Relaxed structures: Fd-3m Si(110) on P-43m Cu3NbS4(110)

2 cells of Si(110) on 1 of Cu3NbS4(110), with [001] along [001]; the film is strained by +0.3% and +0.3% in the plane and +0.0% along its normal. The learned potential PET-MAD placed the film on the substrate, for up to three pairs of terminations. DFT then relaxed up to 6 Å on each side of the interface, with the rest of the substrate held and the rest of the film rigid, and the same atoms of each slab alone.

The interface (Cu15H4Nb5S20Si48), relaxed in r2SCAN+rVV10:
92
Lattice="5.4478 0 0 0 7.7043 0 0 0 57.6" pbc="T T F"
S 4.175 4.192 7.282
Cu 2.966 5.982 7.721
Nb 2.737 3.847 9.104
S 1.358 2.036 9.171
Cu 0.012 3.936 9.206
S 1.399 5.806 9.278
S 4.035 3.815 11.024
S 4.059 0.001 11.141
Cu 2.665 1.929 11.074
Cu 2.767 5.737 11.13
Cu 0 0 13.024
Nb 2.724 0 13.024
S 1.389 1.887 13.024
S 1.389 5.817 13.024
S 4.059 0 14.911
Cu 2.724 1.926 14.95
Cu 2.724 5.778 14.95
S 4.059 3.852 14.988
S 1.389 1.965 16.876
Cu 0 3.852 16.876
Nb 2.724 3.852 16.876
S 1.389 5.74 16.876
S 4.059 0 18.84
Cu 2.724 1.926 18.802
S 4.059 3.852 18.763
Cu 2.724 5.778 18.802
Cu 0 0 20.728
Nb 2.724 0 20.728
S 1.389 1.887 20.728
S 1.389 5.817 20.728
S 4.064 0.013 22.612
Cu 2.715 1.957 22.64
Cu 2.752 5.761 22.641
S 4.063 3.86 22.683
Cu 0.118 3.878 24.362
S 1.427 2.027 24.529
S 1.459 5.771 24.544
Nb 2.79 3.852 24.628
Cu 2.861 6.064 26.314
S 4.21 4.175 26.504
Si 1.279 1.802 27.824
Si 2.835 0.023 27.893
Si 2.697 3.65 28.197
Si 1.742 5.781 28.53
Si 0.157 1.786 29.895
Si 4.132 7.614 29.896
Si 4.19 3.662 30.017
Si 5.423 5.658 29.998
Si 1.408 1.793 31.884
Si 2.766 3.719 31.89
Si 1.437 5.673 31.884
Si 2.802 7.603 31.853
Si 0.054 1.808 33.801
Si 4.144 3.733 33.802
Si 0.054 5.66 33.801
Si 4.144 7.585 33.802
Si 1.42 1.807 35.721
Si 2.778 3.734 35.721
Si 1.42 5.659 35.721
Si 2.778 7.586 35.721
Si 0.054 1.808 37.64
Si 4.144 3.733 37.64
Si 0.054 5.66 37.64
Si 4.144 7.585 37.64
Si 1.42 1.807 39.56
Si 2.778 3.734 39.559
Si 1.42 5.659 39.56
Si 2.778 7.586 39.559
Si 0.054 1.808 41.479
Si 4.144 3.733 41.479
Si 0.054 5.66 41.479
Si 4.144 7.585 41.479
Si 1.42 1.807 43.398
Si 2.778 3.734 43.398
Si 1.42 5.659 43.398
Si 2.778 7.586 43.398
Si 0.055 1.812 45.313
Si 4.146 3.737 45.31
Si 0.055 5.664 45.313
Si 4.146 7.589 45.31
Si 1.424 1.815 47.223
Si 2.777 3.741 47.224
Si 1.424 5.668 47.223
Si 2.777 7.593 47.224
Si 0.043 1.821 49.119
Si 4.158 3.747 49.118
Si 0.043 5.673 49.119
Si 4.158 7.599 49.118
H 0.904 1.823 50.342
H 3.296 3.747 50.341
H 0.904 5.675 50.342
H 3.296 7.599 50.341

The strained slab of Fd-3m Si(110) alone (H4Si48), relaxed in r2SCAN+rVV10:
52
Lattice="5.4478 0 0 0 7.7043 0 0 0 35.84" pbc="T T F"
Si 1.293 1.841 6.672
Si 1.293 5.693 6.672
Si 2.421 3.767 7.361
Si 2.421 7.619 7.362
Si 0.112 1.839 8.738
Si 0.112 5.691 8.738
Si 4.22 3.765 8.795
Si 4.22 7.618 8.795
Si 1.438 1.839 10.689
Si 2.801 3.765 10.709
Si 1.438 5.691 10.689
Si 2.801 7.617 10.709
Si 0.089 1.838 12.624
Si 4.178 3.764 12.625
Si 0.089 5.69 12.624
Si 4.178 7.616 12.625
Si 1.454 1.837 14.544
Si 2.812 3.764 14.544
Si 1.454 5.69 14.544
Si 2.812 7.616 14.544
Si 0.089 1.838 16.463
Si 4.178 3.764 16.463
Si 0.089 5.69 16.463
Si 4.178 7.616 16.463
Si 1.454 1.837 18.383
Si 2.812 3.764 18.382
Si 1.454 5.69 18.383
Si 2.812 7.616 18.382
Si 0.089 1.838 20.302
Si 4.178 3.764 20.302
Si 0.089 5.69 20.302
Si 4.178 7.616 20.302
Si 1.454 1.837 22.221
Si 2.812 3.764 22.221
Si 1.454 5.69 22.221
Si 2.812 7.616 22.221
Si 0.089 1.842 24.136
Si 4.181 3.767 24.134
Si 0.089 5.694 24.136
Si 4.181 7.619 24.134
Si 1.458 1.846 26.047
Si 2.811 3.771 26.047
Si 1.458 5.698 26.047
Si 2.811 7.624 26.047
Si 0.077 1.851 27.942
Si 4.192 3.777 27.942
Si 0.077 5.703 27.942
Si 4.192 7.63 27.942
H 0.938 1.853 29.165
H 3.33 3.778 29.164
H 0.938 5.705 29.165
H 3.33 7.63 29.164
